Relaxed surfaces of Mg5Li6Cu4Ni14Bi16 (R-3m)

Miller indices refer to the conventional cell with roughly a = 8.5 Å, c = 41.4 Å. A slab's termination, or an adsorbate's site, needn't be the most stable one. Unless it was free, the lattice is the bulk crystal's, which may come from another functional.

A (0001) slab with CO added as an adsorbate (Bi32CCu8Li12Mg10Ni28O), relaxed in RPBE with the first 67 atoms held:
92
Lattice="8.749 0 0 0 15.1537 0 0 0 28.6797" pbc="T T F"
Mg 0 0.029 6.19
Ni 0 5.178 7.291
Ni 4.374 12.472 7.278
Bi 0 2.631 7.48
Bi 2.258 6.418 7.522
Bi 6.491 6.418 7.522
Bi 4.374 9.903 7.528
Bi 2.213 13.818 7.491
Bi 6.536 13.818 7.491
Bi 4.374 2.541 8.007
Bi 0 10.077 8.017
Ni 2.059 3.942 8.618
Ni 6.69 3.942 8.618
Ni 2.374 11.382 8.631
Ni 6.375 11.382 8.631
Ni 4.374 14.965 8.61
Ni 0 7.399 8.657
Li 2.013 1.173 9.235
Li 6.736 1.173 9.235
Li 4.374 5.23 9.314
Li 0 12.787 9.291
Li 2.302 8.759 9.389
Li 6.447 8.759 9.389
Cu 0 5.062 9.644
Cu 4.374 12.611 9.641
Ni 0 2.693 10.334
Ni 2.048 6.228 10.328
Ni 6.701 6.228 10.328
Ni 4.374 10.254 10.318
Ni 2.329 13.813 10.319
Ni 6.42 13.813 10.319
Bi 0 0.006 11.141
Bi 4.374 0.226 11.174
Bi 2.376 3.672 11.186
Bi 6.373 3.672 11.186
Bi 4.374 7.567 11.163
Bi 0 7.776 11.234
Bi 2 11.269 11.206
Bi 6.749 11.269 11.206
Cu 0 5.043 12.095
Cu 4.374 12.633 12.084
Mg 0 2.526 13.09
Mg 4.374 2.526 13.09
Mg 2.198 6.286 13.102
Mg 6.551 6.286 13.102
Mg 0 10.102 13.09
Mg 4.374 10.102 13.09
Mg 2.198 13.919 13.078
Mg 6.551 13.919 13.078
Cu 0 0.008 14.085
Cu 4.374 7.572 14.096
Bi 0 12.429 14.946
Bi 2.376 1.38 14.993
Bi 6.373 1.38 14.993
Bi 4.374 4.825 15.006
Bi 0 5.045 15.039
Bi 2 8.936 14.974
Bi 6.749 8.936 14.974
Bi 4.374 12.638 15.016
Ni 0 2.359 15.845
Ni 2.329 6.391 15.861
Ni 6.42 6.391 15.861
Ni 4.374 9.951 15.862
Ni 2.048 13.977 15.851
Ni 6.701 13.977 15.851
Cu 4.374 7.594 16.539
Cu 0 15.143 16.536
Li 2.283 11.42 16.748
Li 6.466 11.419 16.748
Li 4.374 15.034 16.784
Li 2.043 3.889 16.912
Li 6.705 3.888 16.912
Li 0 7.42 16.896
Ni 2.373 8.825 17.55
Ni 6.377 8.825 17.549
Ni 8.748 12.821 17.509
Ni 2.055 1.102 17.552
Ni 6.692 1.1 17.551
Ni 4.375 5.245 17.568
Bi 4.374 2.505 18.168
Bi 0.001 10.144 18.16
Bi 8.747 2.438 18.613
Bi 4.375 10.328 18.627
Bi 2.317 13.774 18.574
Bi 6.427 13.772 18.572
Bi 2.224 6.391 18.693
Bi 6.526 6.391 18.693
Ni 4.375 7.76 18.902
Ni 8.746 15.004 19.056
Mg 0.001 5.028 19.935
C 8.747 14.951 20.816
O 8.748 14.911 21.979

A (0001) slab with CO added as an adsorbate (Bi32CCu8Li12Mg10Ni28O), relaxed in RPBE with the first 67 atoms held:
92
Lattice="8.749 0 0 0 15.1537 0 0 0 28.6797" pbc="T T F"
Mg 0 0.029 6.19
Ni 0 5.178 7.291
Ni 4.374 12.472 7.278
Bi 0 2.631 7.48
Bi 2.258 6.418 7.522
Bi 6.491 6.418 7.522
Bi 4.374 9.903 7.528
Bi 2.213 13.818 7.491
Bi 6.536 13.818 7.491
Bi 4.374 2.541 8.007
Bi 0 10.077 8.017
Ni 2.059 3.942 8.618
Ni 6.69 3.942 8.618
Ni 2.374 11.382 8.631
Ni 6.375 11.382 8.631
Ni 4.374 14.965 8.61
Ni 0 7.399 8.657
Li 2.013 1.173 9.235
Li 6.736 1.173 9.235
Li 4.374 5.23 9.314
Li 0 12.787 9.291
Li 2.302 8.759 9.389
Li 6.447 8.759 9.389
Cu 0 5.062 9.644
Cu 4.374 12.611 9.641
Ni 0 2.693 10.334
Ni 2.048 6.228 10.328
Ni 6.701 6.228 10.328
Ni 4.374 10.254 10.318
Ni 2.329 13.813 10.319
Ni 6.42 13.813 10.319
Bi 0 0.006 11.141
Bi 4.374 0.226 11.174
Bi 2.376 3.672 11.186
Bi 6.373 3.672 11.186
Bi 4.374 7.567 11.163
Bi 0 7.776 11.234
Bi 2 11.269 11.206
Bi 6.749 11.269 11.206
Cu 0 5.043 12.095
Cu 4.374 12.633 12.084
Mg 0 2.526 13.09
Mg 4.374 2.526 13.09
Mg 2.198 6.286 13.102
Mg 6.551 6.286 13.102
Mg 0 10.102 13.09
Mg 4.374 10.102 13.09
Mg 2.198 13.919 13.078
Mg 6.551 13.919 13.078
Cu 0 0.008 14.085
Cu 4.374 7.572 14.096
Bi 0 12.429 14.946
Bi 2.376 1.38 14.993
Bi 6.373 1.38 14.993
Bi 4.374 4.825 15.006
Bi 0 5.045 15.039
Bi 2 8.936 14.974
Bi 6.749 8.936 14.974
Bi 4.374 12.638 15.016
Ni 0 2.359 15.845
Ni 2.329 6.391 15.861
Ni 6.42 6.391 15.861
Ni 4.374 9.951 15.862
Ni 2.048 13.977 15.851
Ni 6.701 13.977 15.851
Cu 4.374 7.594 16.539
Cu 0 15.143 16.536
Li 4.374 15.152 16.584
Li 2.267 11.441 16.794
Li 6.482 11.441 16.794
Li 0 7.358 16.88
Li 1.991 3.885 16.955
Li 6.758 3.885 16.955
Ni 2.37 8.797 17.548
Ni 6.379 8.797 17.548
Ni 2.043 1.137 17.562
Ni 6.706 1.137 17.562
Ni 4.374 5.25 17.561
Ni 0 12.779 17.72
Bi 0 10.016 18.124
Bi 4.374 2.532 18.166
Bi 2.578 13.903 18.531
Bi 6.171 13.903 18.531
Bi 4.374 10.309 18.616
Bi 2.229 6.372 18.703
Bi 6.52 6.372 18.703
Bi 0 2.347 18.755
Ni 4.374 7.745 18.907
Ni 0 14.862 18.919
C 0 13.129 19.617
Mg 0 4.996 19.91
O 0 12.589 20.678
